Relaxed structures: Ag2ScAlO4

In Ag2ScAlO4, every Sc atom was replaced by Ga, In or Bi. Each began in the structure of Ag2ScAlO4, and the atoms and the lattice relaxed within its symmetry.

Ag2ScAlO4 (P2/m), relaxed in HSE06 (our DFT code):
{"group": "P2/m", "cell": {"a": 5.302, "b": 3.053, "c": 6.389, "beta": 106.42}, "sites": [["Ag", "1a", 0, 0, 0], ["Ag", "1e", 0.5, 0.5, 0], ["Al", "1f", 0, 0.5, 0.5], ["O", "2m", 0.0917, 0, 0.3394], ["O", "2n", 0.3627, 0.5, 0.6598], ["Sc", "1g", 0.5, 0, 0.5]]}

Ag2ScAlO4 (P2/m), relaxed in PBEsol (our DFT code):
{"group": "P2/m", "cell": {"a": 5.282, "b": 3.033, "c": 6.352, "beta": 106.32}, "sites": [["Ag", "1a", 0, 0, 0], ["Ag", "1e", 0.5, 0.5, 0], ["Al", "1f", 0, 0.5, 0.5], ["O", "2m", 0.0915, 0, 0.3386], ["O", "2n", 0.3631, 0.5, 0.6613], ["Sc", "1g", 0.5, 0, 0.5]]}

Ag2ScAlO4 (P2/m), relaxed in r2SCAN (our DFT code):
{"group": "P2/m", "cell": {"a": 5.291, "b": 3.04, "c": 6.403, "beta": 106.3}, "sites": [["Ag", "1a", 0, 0, 0], ["Ag", "1e", 0.5, 0.5, 0], ["Al", "1f", 0, 0.5, 0.5], ["O", "2m", 0.0913, 0, 0.3395], ["O", "2n", 0.3619, 0.5, 0.6604], ["Sc", "1g", 0.5, 0, 0.5]]}

Ag2ScAlO4 (P2/m), relaxed in optB86b-vdW (VASP):
{"group": "P2/m", "cell": {"a": 5.308, "b": 3.047, "c": 6.406, "beta": 106.28}, "sites": [["Ag", "1a", 0, 0, 0], ["Ag", "1e", 0.5, 0.5, 0], ["Al", "1f", 0, 0.5, 0.5], ["O", "2m", 0.0914, 0, 0.339], ["O", "2n", 0.3625, 0.5, 0.6612], ["Sc", "1g", 0.5, 0, 0.5]]}

Ag2AlGaO4 (P2/m), relaxed in r2SCAN (our DFT code):
{"group": "P2/m", "cell": {"a": 5.087, "b": 2.93, "c": 6.395, "beta": 105.34}, "sites": [["Ag", "1a", 0, 0, 0], ["Ag", "1e", 0.5, 0.5, 0], ["Al", "1f", 0, 0.5, 0.5], ["Ga", "1g", 0.5, 0, 0.5], ["O", "2m", 0.1045, 0, 0.3417], ["O", "2n", 0.3764, 0.5, 0.659]]}

Ag2AlGaO4 (P2/m), relaxed in optB86b-vdW (VASP):
{"group": "P2/m", "cell": {"a": 5.115, "b": 2.945, "c": 6.406, "beta": 105.37}, "sites": [["Ag", "1a", 0, 0, 0], ["Ag", "1e", 0.5, 0.5, 0], ["Al", "1f", 0, 0.5, 0.5], ["Ga", "1g", 0.5, 0, 0.5], ["O", "2m", 0.1036, 0, 0.3408], ["O", "2n", 0.3759, 0.5, 0.6601]]}

Ag2AlInO4 (P2/m), relaxed in PBEsol (our DFT code):
{"group": "P2/m", "cell": {"a": 5.393, "b": 3.063, "c": 6.426, "beta": 106.61}, "sites": [["Ag", "1a", 0, 0, 0], ["Ag", "1e", 0.5, 0.5, 0], ["Al", "1f", 0, 0.5, 0.5], ["In", "1g", 0.5, 0, 0.5], ["O", "2m", 0.0857, 0, 0.3372], ["O", "2n", 0.3545, 0.5, 0.6657]]}

Ag2AlInO4 (P2/m), relaxed in r2SCAN (our DFT code):
{"group": "P2/m", "cell": {"a": 5.393, "b": 3.066, "c": 6.465, "beta": 106.57}, "sites": [["Ag", "1a", 0, 0, 0], ["Ag", "1e", 0.5, 0.5, 0], ["Al", "1f", 0, 0.5, 0.5], ["In", "1g", 0.5, 0, 0.5], ["O", "2m", 0.0863, 0, 0.3384], ["O", "2n", 0.3541, 0.5, 0.6641]]}

Ag2AlInO4 (P2/m), relaxed in optB86b-vdW (VASP):
{"group": "P2/m", "cell": {"a": 5.423, "b": 3.076, "c": 6.475, "beta": 106.57}, "sites": [["Ag", "1a", 0, 0, 0], ["Ag", "1e", 0.5, 0.5, 0], ["Al", "1f", 0, 0.5, 0.5], ["In", "1g", 0.5, 0, 0.5], ["O", "2m", 0.0855, 0, 0.3377], ["O", "2n", 0.3535, 0.5, 0.6654]]}

Ag2AlBiO4 (P2/m), unstable to distortion according to a learned potential, relaxed in PBEsol (our DFT code):
{"group": "P2/m", "cell": {"a": 5.807, "b": 3.172, "c": 6.452, "beta": 108.32}, "sites": [["Ag", "1a", 0, 0, 0], ["Ag", "1e", 0.5, 0.5, 0], ["Al", "1f", 0, 0.5, 0.5], ["Bi", "1g", 0.5, 0, 0.5], ["O", "2m", 0.0736, 0, 0.3364], ["O", "2n", 0.329, 0.5, 0.6717]]}

Ag2AlBiO4 (P2/m), unstable to distortion according to a learned potential, relaxed in r2SCAN (our DFT code):
{"group": "P2/m", "cell": {"a": 5.812, "b": 3.178, "c": 6.502, "beta": 108.38}, "sites": [["Ag", "1a", 0, 0, 0], ["Ag", "1e", 0.5, 0.5, 0], ["Al", "1f", 0, 0.5, 0.5], ["Bi", "1g", 0.5, 0, 0.5], ["O", "2m", 0.0737, 0, 0.3374], ["O", "2n", 0.3285, 0.5, 0.6699]]}

Ag2AlBiO4 (P2/m), unstable to distortion according to a learned potential, relaxed in optB86b-vdW (VASP):
{"group": "P2/m", "cell": {"a": 5.832, "b": 3.185, "c": 6.506, "beta": 108.22}, "sites": [["Ag", "1a", 0, 0, 0], ["Ag", "1e", 0.5, 0.5, 0], ["Al", "1f", 0, 0.5, 0.5], ["Bi", "1g", 0.5, 0, 0.5], ["O", "2m", 0.0736, 0, 0.3369], ["O", "2n", 0.3283, 0.5, 0.6715]]}

Ag2AlGaO4 (P2/m), held on the lattice of Ag2ScAlO4, relaxed in HSE06 (our DFT code):
{"group": "P2/m", "cell": {"a": 5.302, "b": 3.053, "c": 6.389, "beta": 106.39}, "sites": [["Ag", "1a", 0, 0, 0], ["Ag", "1e", 0.5, 0.5, 0], ["Al", "1f", 0, 0.5, 0.5], ["Ga", "1g", 0.5, 0, 0.5], ["O", "2m", 0.1043, 0, 0.3442], ["O", "2n", 0.3765, 0.5, 0.6546]]}

Ag2AlGaO4 (P2/m), held on the lattice of Ag2ScAlO4, relaxed in PBEsol (our DFT code):
{"group": "P2/m", "cell": {"a": 5.282, "b": 3.033, "c": 6.352, "beta": 106.33}, "sites": [["Ag", "1a", 0, 0, 0], ["Ag", "1e", 0.5, 0.5, 0], ["Al", "1f", 0, 0.5, 0.5], ["Ga", "1g", 0.5, 0, 0.5], ["O", "2m", 0.1036, 0, 0.343], ["O", "2n", 0.3766, 0.5, 0.6564]]}

Ag2AlGaO4 (P2/m), held on the lattice of Ag2ScAlO4, relaxed in r2SCAN (our DFT code):
{"group": "P2/m", "cell": {"a": 5.291, "b": 3.04, "c": 6.403, "beta": 106.28}, "sites": [["Ag", "1a", 0, 0, 0], ["Ag", "1e", 0.5, 0.5, 0], ["Al", "1f", 0, 0.5, 0.5], ["Ga", "1g", 0.5, 0, 0.5], ["O", "2m", 0.1041, 0, 0.3443], ["O", "2n", 0.3764, 0.5, 0.6548]]}

Ag2AlGaO4 (P2/m), held on the lattice of Ag2ScAlO4, relaxed in optB86b-vdW (VASP):
{"group": "P2/m", "cell": {"a": 5.308, "b": 3.047, "c": 6.406, "beta": 106.3}, "sites": [["Ag", "1a", 0, 0, 0], ["Ag", "1e", 0.5, 0.5, 0], ["Al", "1f", 0, 0.5, 0.5], ["Ga", "1g", 0.5, 0, 0.5], ["O", "2m", 0.1029, 0, 0.3433], ["O", "2n", 0.3758, 0.5, 0.656]]}
